Relaxed crystal structures

GaPO4 (P3121), relaxed in r2SCAN:
{"group": "P3_121", "cell": {"a": 4.904, "c": 11.082}, "sites": [["Ga", "3a", 0.4561, 0, "1/3"], ["P", "3b", 0.4559, 0, "5/6"], ["O", "6c", 0.0886, 0.6808, 0.2746], ["O", "6c", 0.1343, 0.7259, 0.7951]]}
